Crystal record: Pd6CdSb (P4/mmm)

This crystal was derived from Pd6InSb (P4/mmm; itself a constructed crystal) by replacing In by Cd.

Method
VASP relaxed the cell in r2SCAN, with PBE PAW potentials (Pd, Cd, Sb), a 450 eV cutoff, Gaussian smearing of 0.1 eV. A copy was also relaxed with PBEsol (VASP), the machine-learned potential PET-OMAD-S and N12 (VASP).

Computing times, on virtual CPUs of a shared Intel Xeon server
Method | k-points | One run
r2SCAN (VASP) | 7×7×10 | 3.6 min on 1 CPU
PBEsol (VASP) | 7×7×10 | 1.7 min on 1 CPU
N12 (VASP) | 7×7×10 | 2.2 min on 1 CPU
PET-OMAD-S | n/a | under 1 s on 1 CPU
One run is the wall time to compute the 8-atom cell from scratch, at fixed geometry with those k-points, plus any analysis of its bands, orbitals and charges, which differs between methods.

N12 is a nonseparable gradient functional of the Minnesota family, fitted to molecules and solids. The density of states is a broadened average over interpolated bands, and can be 20% or more from the value at the Fermi level itself.

Structure
The crystal is tetragonal (P4/mmm). Its primitive cell in POSCAR format:
Pd6CdSb
1.0
5.6458 0 0
0 5.6458 0
0 0 4.0337
Pd Cd Sb
6 1 1
Direct
0 0.5 0.5
0.5 0 0.5
0.252 0.252 0
0.748 0.748 0
0.748 0.252 0
0.252 0.748 0
0 0 0.5
0.5 0.5 0.5

Properties
Method | Formation energy (eV/atom) | Volume per atom (Å³) | Bulk modulus (GPa) | Density of states at E_F (states/eV per atom)
r2SCAN | −0.357 | 16.07 | n/a | 0.63
PBEsol | −0.358 | 15.64 | n/a | 0.68
PET-OMAD-S | −0.382 | 15.62 | 162 | n/a
N12 | −0.422 | 15.84 | n/a | 0.64

It has no band gap in r2SCAN, and the states at the Fermi level are mainly Pd d.

Stability
At 0 K, PET-OMAD-S finds no imaginary vibration in a supercell of 64 atoms.